Relaxed surfaces of InAlN2 (Pmc21)

Miller indices refer to the conventional cell with roughly a = 3.3 Å, b = 5.8 Å, c = 5.4 Å. A slab's termination, or an adsorbate's site, needn't be the most stable one. Unless it was free, the lattice is the bulk crystal's, which may come from another functional.

A (010) slab (6 Al, 6 In and 12 N atoms), relaxed in r2SCAN+rVV10:
24
Lattice="3.2867 0 0 0 5.3624 0 0 0 29.5911" pbc="T T F"
N 0 4.886 7.256
In 0 2.843 7.391
Al 1.643 5.359 8.028
N 1.643 1.873 8.274
N 1.643 4.552 9.798
Al 1.643 2.685 10.009
N 0 2.158 10.836
In 0 5.337 10.882
In 0 2.668 12.944
N 0 4.844 13
Al 1.643 5.352 13.862
N 1.643 1.866 14.028
N 1.643 4.547 15.563
Al 1.643 2.671 15.729
N 0 2.163 16.591
In 0 5.349 16.647
In 0 2.655 18.709
N 0 4.84 18.755
Al 1.643 0.003 19.582
N 1.643 1.87 19.793
N 1.643 4.554 21.317
Al 1.643 2.677 21.564
In 0 0.162 22.2
N 0 2.205 22.335

A (110) slab (8 Al, 8 In and 16 N atoms), relaxed in r2SCAN+rVV10:
32
Lattice="5.3624 0 0 0 6.6316 0 0 0 23.9835" pbc="T T F"
N 1.847 2.676 7.285
N 2.155 5.698 7.326
In 0.113 5.757 7.339
Al 0.127 2.507 7.618
In 2.655 0.937 8.096
N 4.541 4.008 8.056
Al 2.648 4.106 8.107
N 4.817 0.927 8.287
N 2.184 4.04 10.038
In 0.012 4.141 10.116
Al 0.02 0.876 10.159
N 1.885 1.026 10.164
N 4.571 2.366 10.955
Al 2.686 2.483 11.007
In 2.672 5.89 11.019
N 4.853 5.954 11.115
N 2.171 2.422 12.868
In 5.353 2.487 12.965
Al 0.004 5.893 12.976
N 1.89 6.01 13.028
N 4.566 0.719 13.819
Al 2.701 0.869 13.825
In 2.693 4.236 13.868
N 4.865 4.336 13.946
N 2.135 0.818 15.697
In 5.336 0.808 15.887
Al 5.329 4.271 15.877
N 1.86 4.368 15.928
Al 2.808 5.869 16.365
In 2.795 2.62 16.645
N 4.837 2.678 16.658
N 4.528 5.701 16.698

A (120) slab (10 Al, 10 In and 20 N atoms), relaxed in r2SCAN+rVV10:
40
Lattice="5.3624 0 0 0 8.7399 0 0 0 24.3974" pbc="T T F"
N 1.847 7.586 7.213
Al 0.118 7.263 7.465
N 4.838 5.576 7.645
In 2.783 5.805 7.644
N 2.143 1.725 8.242
In 0.086 1.786 8.276
N 4.55 8.606 8.347
Al 2.651 8.709 8.459
Al 5.361 4.954 9.337
N 1.879 5.092 9.446
In 2.671 3.134 9.694
N 4.837 3.171 9.776
N 2.185 7.995 10.269
In 5.361 8.066 10.357
N 4.57 6.11 10.629
Al 2.684 6.21 10.743
Al 0.005 2.522 11.514
N 1.875 2.63 11.63
In 2.664 0.665 11.838
N 4.849 0.715 11.918
N 2.168 5.552 12.479
In 5.345 5.603 12.559
N 4.556 3.638 12.767
Al 2.687 3.746 12.883
Al 0.003 0.058 13.654
N 1.888 0.158 13.768
In 2.679 6.942 14.04
N 4.866 7.013 14.128
N 2.156 3.097 14.622
In 5.352 3.134 14.703
N 4.56 1.176 14.951
Al 2.68 1.314 15.06
Al 5.333 6.298 15.939
N 1.869 6.402 16.05
In 2.768 4.482 16.122
N 4.824 4.543 16.155
In 0.102 0.463 16.754
N 2.156 0.692 16.753
Al 2.8 7.745 16.932
N 4.528 7.422 17.184

A (100) slab (8 Al, 8 In and 16 N atoms), relaxed in r2SCAN+rVV10 with the first 16 atoms held:
32
Lattice="5.3624 0 0 0 5.7599 0 0 0 25.8434" pbc="T T F"
In 2.685 1.014 10.457
N 4.863 1.089 10.457
In 0.003 4.746 10.457
N 2.182 4.671 10.457
Al 0.011 1.954 12.1
N 1.888 2.108 12.1
N 4.569 3.652 12.1
Al 2.692 3.806 12.1
In 2.685 1.014 13.743
N 4.863 1.089 13.743
In 0.003 4.746 13.743
N 2.182 4.671 13.743
Al 0.011 1.954 15.387
N 1.888 2.108 15.387
N 4.569 3.652 15.387
Al 2.692 3.806 15.387
N 4.821 1.059 7.232
N 2.14 4.701 7.232
In 2.756 0.931 7.251
In 0.075 4.829 7.251
Al 5.361 1.946 8.788
N 1.877 2.114 8.777
N 4.558 3.645 8.777
Al 2.68 3.814 8.788
N 4.828 1.088 17.013
N 2.146 4.672 17.013
In 2.646 0.991 17.107
In 5.328 4.769 17.107
Al 0.074 2.166 18.419
Al 2.756 3.594 18.419
N 1.827 2.093 18.721
N 4.508 3.667 18.721

A (130) slab (14 Al, 14 In and 28 N atoms), relaxed in r2SCAN+rVV10:
56
Lattice="5.3624 0 0 0 11.4191 0 0 0 25.8864" pbc="T T F"
N 1.846 11.057 7.227
N 4.841 9.005 7.263
In 2.797 9.237 7.299
Al 0.118 10.69 7.414
N 4.548 0.427 8.528
Al 2.649 0.504 8.66
In 0.078 2.328 8.833
N 2.136 2.266 8.799
Al 5.359 7.985 8.758
N 4.87 6.183 8.94
N 1.883 8.149 8.911
In 2.814 6.274 9.037
N 4.571 8.934 10.269
N 2.179 10.858 10.291
Al 2.686 9.026 10.429
In 5.352 10.909 10.384
In 2.667 3.351 10.506
Al 5.356 5.245 10.481
N 4.832 3.397 10.572
N 1.869 5.324 10.659
N 4.557 6.088 11.99
N 2.175 8.031 11.998
In 2.654 0.517 12.111
Al 5.358 2.409 12.145
Al 2.682 6.175 12.136
In 5.35 8.062 12.055
N 4.84 0.553 12.184
N 1.863 2.486 12.295
N 4.545 3.258 13.592
Al 2.677 3.334 13.741
N 2.159 5.191 13.702
In 5.336 5.226 13.776
In 2.668 9.101 13.832
Al 0.001 10.987 13.751
N 4.856 9.131 13.888
N 1.876 11.074 13.896
N 4.55 0.419 15.228
N 2.151 2.347 15.315
Al 2.675 0.498 15.406
In 5.349 2.393 15.381
In 2.67 6.254 15.503
Al 0.005 8.136 15.458
N 4.86 6.304 15.595
N 1.89 8.229 15.618
In 0.133 10.889 16.849
N 2.189 10.98 16.946
N 4.564 9.013 16.975
In 2.759 3.415 17.053
N 4.818 3.478 17.088
Al 2.677 9.177 17.128
Al 5.331 5.239 17.226
N 1.866 5.317 17.358
Al 2.799 6.473 18.473
In 0.116 7.925 18.587
N 2.16 8.158 18.623
N 4.527 6.105 18.659

A (130) slab (14 Al, 14 In and 28 N atoms), relaxed in r2SCAN+rVV10:
56
Lattice="5.3624 0 0 0 11.4191 0 0 0 24.6113" pbc="T T F"
N 4.543 0.439 7.153
N 2.114 2.254 7.315
In 0.055 2.289 7.367
N 1.849 8.206 7.437
N 4.844 6.129 7.451
In 2.791 6.371 7.488
Al 2.81 0.608 7.552
Al 0.119 7.823 7.627
N 4.558 8.926 8.783
In 0.004 10.902 8.838
Al 2.674 9.03 8.881
N 2.171 10.859 8.866
In 2.666 3.379 9.03
Al 5.354 5.213 9.01
N 4.834 3.391 9.126
N 1.875 5.346 9.133
N 4.565 6.107 10.498
N 2.179 8.051 10.511
Al 2.683 6.19 10.622
In 5.355 8.084 10.621
In 2.682 0.522 10.703
N 4.861 0.522 10.728
Al 0.002 2.384 10.684
N 1.875 2.488 10.826
N 4.557 3.254 12.147
N 2.167 5.194 12.186
Al 2.68 3.336 12.291
In 5.349 5.226 12.268
In 2.668 9.099 12.343
Al 5.361 10.988 12.321
N 4.848 9.131 12.425
N 1.876 11.071 12.464
N 4.557 0.417 13.785
Al 2.683 0.521 13.927
In 0.001 2.384 13.909
N 2.18 2.384 13.883
In 2.673 6.24 13.99
Al 0.002 8.135 13.989
N 4.86 6.274 14.1
N 1.884 8.218 14.114
N 4.557 8.978 15.479
N 2.153 10.934 15.485
Al 2.673 9.112 15.601
In 5.347 10.946 15.581
N 4.852 3.465 15.746
Al 5.355 5.295 15.731
In 2.685 3.423 15.774
N 1.877 5.399 15.828
Al 2.8 6.501 16.984
Al 0.129 2.298 17.059
In 0.11 7.953 17.123
In 2.736 0.617 17.244
N 4.53 6.118 17.174
N 2.163 8.195 17.16
N 4.795 0.651 17.297
N 1.861 2.466 17.458

A (010) slab (8 Al, 8 In and 16 N atoms), relaxed in r2SCAN+rVV10 with the first 12 atoms held:
32
Lattice="3.2867 0 0 0 5.3624 0 0 0 35.351" pbc="T T F"
Al 1.643 0.011 13.869
N 1.643 1.888 14.023
N 1.643 4.569 15.568
Al 1.643 2.692 15.722
N 0 2.182 16.586
In 0 0.003 16.661
In 0 2.685 18.69
N 0 4.863 18.765
Al 1.643 0.011 19.629
N 1.643 1.888 19.783
N 1.643 4.569 21.328
Al 1.643 2.692 21.482
N 0 4.903 7.254
In 0 2.86 7.387
Al 1.643 0.014 8.026
N 1.643 1.891 8.272
N 1.643 4.572 9.798
Al 1.643 2.704 10.006
N 0 2.178 10.833
In 0 5.356 10.884
In 0 2.691 12.94
N 0 4.866 13.004
N 0 2.185 22.347
In 0 0.009 22.411
In 0 2.675 24.467
N 0 4.86 24.518
Al 1.643 0.023 25.345
N 1.643 1.891 25.553
N 1.643 4.572 27.079
Al 1.643 2.695 27.325
In 0 0.179 27.964
N 0 2.221 28.097

A (110) slab (12 Al, 12 In and 24 N atoms), relaxed in r2SCAN+rVV10 with the first 16 atoms held:
48
Lattice="5.3624 0 0 0 6.6316 0 0 0 29.6927" pbc="T T F"
N 2.182 2.428 12.879
In 0.003 2.493 12.916
Al 0.011 5.885 12.96
N 1.888 6.019 13.036
N 4.569 0.729 13.802
Al 2.692 0.862 13.878
In 2.685 4.255 13.922
N 4.863 4.32 13.959
N 2.182 0.799 15.734
In 0.003 0.864 15.771
Al 0.011 4.256 15.815
N 1.888 4.39 15.891
N 4.569 5.731 16.656
Al 2.692 5.865 16.733
In 2.685 2.626 16.776
N 4.863 2.691 16.813
N 1.839 2.676 7.285
N 2.148 5.699 7.321
In 0.107 5.755 7.325
Al 0.118 2.505 7.611
N 4.533 4.008 8.046
In 2.647 0.936 8.099
Al 2.64 4.106 8.106
N 4.81 0.923 8.279
N 2.179 4.044 10.039
Al 0.015 0.873 10.148
In 0.008 4.146 10.097
N 1.879 1.027 10.165
N 4.565 2.368 10.935
Al 2.678 2.486 11.016
In 2.66 5.892 11.035
N 4.846 5.952 11.114
N 2.165 5.799 18.579
Al 5.359 2.633 18.676
In 5.341 5.858 18.657
N 1.883 2.75 18.758
N 4.561 4.091 19.528
Al 2.696 4.246 19.544
In 2.689 0.973 19.595
N 4.861 1.075 19.654
N 2.128 4.196 21.413
Al 5.321 1.012 21.587
N 1.852 1.11 21.646
In 5.328 4.183 21.594
Al 2.8 2.614 22.081
N 4.521 2.443 22.408
In 2.788 5.995 22.368
N 4.83 6.052 22.371

A (113) slab (14 Al, 14 In and 28 N atoms), relaxed in r2SCAN+rVV10 with the first 24 atoms held:
56
Lattice="6.6316 0 0 1.7449 10.1043 0 0 0 23.982" pbc="T T F"
N 3.986 0.745 10.235
Al 2.491 4.226 10.2
In 5.884 4.267 10.217
In 7.496 9.676 10.441
Al 4.256 9.709 10.47
N 0.946 0.723 10.568
N 6.019 6.359 10.587
N 2.428 6.07 10.752
Al 7.494 6.645 11.715
In 4.255 6.686 11.732
N 2.358 3.165 11.75
Al 0.882 2.025 11.985
In 4.122 1.992 11.956
N 5.949 3.142 12.083
N 4.39 8.778 12.102
N 7.431 8.489 12.267
In 2.626 9.105 13.247
Al 5.865 9.065 13.23
N 7.36 5.584 13.265
In 2.493 4.411 13.471
Al 5.885 4.444 13.5
N 1.016 1.093 13.617
N 4.32 5.562 13.597
N 4.057 0.804 13.782
In 3.852 9.606 7.146
N 2.389 5.883 7.173
N 2.725 1.435 7.533
In 4.138 4.872 7.502
Al 7.785 9.674 7.459
N 5.892 5.955 7.596
Al 7.481 5.125 7.692
N 5.707 1.274 7.804
Al 4.138 1.78 8.648
In 0.95 1.863 8.595
N 7.373 8.381 8.691
In 2.556 7.215 8.848
Al 5.84 7.289 8.909
N 4.319 8.414 9.037
N 1.016 3.92 9.079
N 4.052 3.621 9.267
Al 2.474 1.431 14.774
In 5.869 1.383 14.751
N 5.775 8.06 14.778
In 7.557 6.965 14.912
Al 4.413 6.856 14.954
N 5.841 3.421 15.095
N 2.833 7.84 15.217
N 2.351 3.289 15.362
Al 0.708 3.765 16.017
Al 2.683 9.396 16.244
N 2.329 0.387 16.32
In 5.85 9.539 16.35
N 6.548 5.602 16.395
N 5.317 5.707 16.356
N 6.004 0.067 16.482
In 4.223 3.543 16.864

A (012) slab (20 Al, 20 In and 40 N atoms), relaxed in r2SCAN+rVV10 with the first 28 atoms held:
80
Lattice="6.5734 0 0 0 12.7067 0 0 0 25.8101" pbc="T T F"
In 0 5.435 10.945
In 3.287 5.435 10.945
N 1.643 9.061 11.335
N 4.93 9.061 11.335
Al 1.643 10.94 11.348
Al 4.93 10.94 11.348
N 0 1.908 12.032
N 3.287 1.908 12.032
Al 1.643 2.907 12.13
Al 4.93 2.907 12.13
In 0 8.406 12.519
In 3.287 8.406 12.519
N 0 6.287 12.951
N 3.287 6.287 12.951
N 1.643 11.593 13.114
N 4.93 11.593 13.114
In 0 0.214 13.375
In 3.287 0.214 13.375
N 1.643 3.839 13.766
N 4.93 3.839 13.766
Al 1.643 5.718 13.779
Al 4.93 5.718 13.779
N 0 9.393 14.462
N 3.287 9.393 14.462
Al 1.643 10.392 14.56
Al 4.93 10.392 14.56
In 0 3.184 14.95
In 3.287 3.184 14.95
N 3.29 12.462 7.292
N 6.57 12.462 7.292
Al 1.643 0.456 7.549
Al 4.93 0.472 7.548
In 0.201 6.201 7.735
In 3.086 6.2 7.736
N 3.29 4.208 8.239
N 6.57 4.209 8.24
N 4.93 9.281 8.239
N 1.644 9.34 8.297
In 3.305 10.587 8.321
In 6.556 10.587 8.323
N 1.643 1.673 8.936
N 4.93 1.689 8.935
Al 1.643 3.541 8.887
Al 4.93 3.57 8.89
N 0.003 7.171 9.654
N 3.284 7.171 9.653
Al 1.643 8.181 9.702
Al 4.93 8.165 9.682
In 3.29 0.914 10.073
In 6.57 0.913 10.073
N 3.288 11.506 10.524
N 6.572 11.506 10.523
N 1.643 4.123 10.734
N 4.93 4.127 10.739
N 0 1.043 15.41
N 3.287 1.088 15.395
N 1.637 6.337 15.587
N 4.936 6.338 15.587
In 0 7.669 15.706
In 3.287 7.671 15.751
Al 1.663 0.49 16.213
Al 4.91 0.49 16.213
N 1.711 11.318 16.217
N 4.863 11.318 16.218
N 0 4.045 16.885
N 3.287 4.293 17.097
Al 1.528 5.142 17.085
Al 5.045 5.142 17.085
In 0 10.785 17.274
In 3.286 10.805 17.671
N 0 8.814 17.925
N 1.677 1.078 17.996
N 4.897 1.078 17.995
In 0 2.238 18.027
In 3.287 2.348 18.045
N 3.287 8.264 17.97
Al 1.521 7.845 18.378
Al 5.052 7.845 18.378
N 0.755 6.193 18.484
N 5.819 6.193 18.484

A (012) slab (20 Al, 20 In and 40 N atoms), relaxed in r2SCAN+rVV10 with the first 28 atoms held:
80
Lattice="6.5734 0 0 0 12.7067 0 0 0 25.8101" pbc="T T F"
In 0 5.435 10.945
In 3.287 5.435 10.945
N 1.643 9.061 11.335
N 4.93 9.061 11.335
Al 1.643 10.94 11.348
Al 4.93 10.94 11.348
N 0 1.908 12.032
N 3.287 1.908 12.032
Al 1.643 2.907 12.13
Al 4.93 2.907 12.13
In 0 8.406 12.519
In 3.287 8.406 12.519
N 0 6.287 12.951
N 3.287 6.287 12.951
N 1.643 11.593 13.114
N 4.93 11.593 13.114
In 0 0.214 13.375
In 3.287 0.214 13.375
N 1.643 3.839 13.766
N 4.93 3.839 13.766
Al 1.643 5.718 13.779
Al 4.93 5.718 13.779
N 0 9.393 14.462
N 3.287 9.393 14.462
Al 1.643 10.392 14.56
Al 4.93 10.392 14.56
In 0 3.184 14.95
In 3.287 3.184 14.95
N 3.29 12.462 7.292
N 6.57 12.462 7.291
Al 1.643 0.456 7.549
Al 4.93 0.472 7.547
In 0.202 6.203 7.735
In 3.086 6.203 7.735
N 3.29 4.209 8.24
N 6.57 4.21 8.239
N 4.931 9.282 8.24
N 1.643 9.342 8.299
In 3.305 10.586 8.321
In 6.555 10.586 8.322
N 1.643 1.673 8.935
N 4.93 1.689 8.935
Al 1.643 3.541 8.887
Al 4.93 3.57 8.89
N 0.003 7.17 9.654
N 3.284 7.171 9.654
Al 1.643 8.181 9.703
Al 4.93 8.165 9.682
In 3.29 0.914 10.073
In 6.57 0.913 10.073
N 3.288 11.506 10.524
N 6.572 11.506 10.523
N 1.643 4.123 10.734
N 4.93 4.128 10.74
N 0 1.047 15.407
N 3.287 1.09 15.393
N 1.638 6.337 15.591
N 4.935 6.337 15.591
In 0 7.669 15.7
In 3.286 7.679 15.761
Al 1.662 0.486 16.205
Al 4.912 0.486 16.205
N 1.713 11.319 16.215
N 4.86 11.319 16.215
N 0 4.037 16.888
N 3.286 4.286 17.093
Al 1.531 5.131 17.076
Al 5.041 5.131 17.076
In 0 10.775 17.257
In 3.287 10.877 17.728
N -0.001 8.803 17.915
N 1.679 1.071 17.992
N 4.893 1.07 17.992
In 0 2.223 18.023
In 3.286 2.341 18.042
N 3.286 8.197 17.974
Al 1.525 7.844 18.377
Al 5.047 7.844 18.376
N 0.737 6.193 18.466
N 5.835 6.193 18.467

A (210) slab (14 Al, 14 In and 28 N atoms), relaxed in r2SCAN+rVV10 with the first 20 atoms held:
56
Lattice="5.3624 0 0 0 11.9794 0 0 0 25.1648" pbc="T T F"
N 4.569 9.502 10.797
Al 2.692 9.65 10.839
N 2.182 4.492 11.076
In 0.003 4.564 11.097
In 2.685 6.514 11.653
N 4.863 6.586 11.674
Al 0.011 1.428 11.911
N 1.888 1.576 11.953
N 4.569 3.061 12.377
Al 2.692 3.209 12.419
N 2.182 10.03 12.656
In 0.003 10.102 12.677
In 2.685 0.074 13.233
N 4.863 0.146 13.254
Al 0.011 6.967 13.491
N 1.888 7.115 13.533
N 4.569 8.6 13.957
Al 2.692 8.748 13.999
N 2.182 3.59 14.237
In 0.003 3.662 14.257
N 1.828 8.956 7.164
Al 0.081 8.931 7.483
N 4.51 10.452 7.614
Al 2.758 10.296 7.891
N 2.138 5.416 8.026
In 0.093 5.51 8.028
In 2.641 7.403 8.364
N 4.818 7.487 8.509
N 1.848 2.472 8.746
Al 0.115 2.394 9.063
N 4.534 3.961 9.133
Al 2.64 4.075 9.185
N 2.155 10.952 9.537
In 5.343 11.048 9.466
In 2.657 1.017 9.993
N 4.823 1.044 10.126
N 1.896 8.02 10.35
Al 0.021 7.874 10.359
In 2.686 5.587 14.803
N 4.869 5.684 14.827
Al 5.357 0.497 15.077
N 1.875 0.655 15.148
N 4.556 2.132 15.547
Al 2.682 2.3 15.594
N 2.136 9.146 15.816
In 5.325 9.179 15.956
In 2.784 11.136 16.3
N 4.839 11.196 16.303
Al 5.328 6.085 16.732
N 1.857 6.201 16.769
Al 2.801 7.759 16.839
N 4.529 7.676 17.171
N 2.135 2.701 17.333
In 0.071 2.83 17.345
In 2.763 4.609 17.868
N 4.815 4.725 17.911

A (001) slab (6 Al, 6 In and 12 N atoms), relaxed in r2SCAN+rVV10 with the first 8 atoms held:
24
Lattice="3.2867 0 0 0 5.7599 0 0 0 28.5504" pbc="T T F"
N 1.643 2.108 12.532
N 0 4.671 12.826
In 0 1.014 13.329
Al 1.643 3.806 13.337
N 1.643 3.652 15.214
N 0 1.089 15.507
Al 1.643 1.954 16.018
In 0 4.746 16.01
N 1.643 2.15 7.365
N 0 4.689 7.746
In 0 1.003 7.838
Al 1.643 3.845 8.042
N 1.643 3.689 9.94
N 0 1.131 10.151
Al 1.643 1.971 10.628
In 0 4.805 10.61
N 1.643 2.125 17.939
N 0 4.661 18.199
In 0 0.974 18.618
Al 1.643 3.845 18.733
N 1.643 3.746 20.623
N 0 1.12 20.895
Al 1.643 1.981 21.014
In 0 4.766 21.713
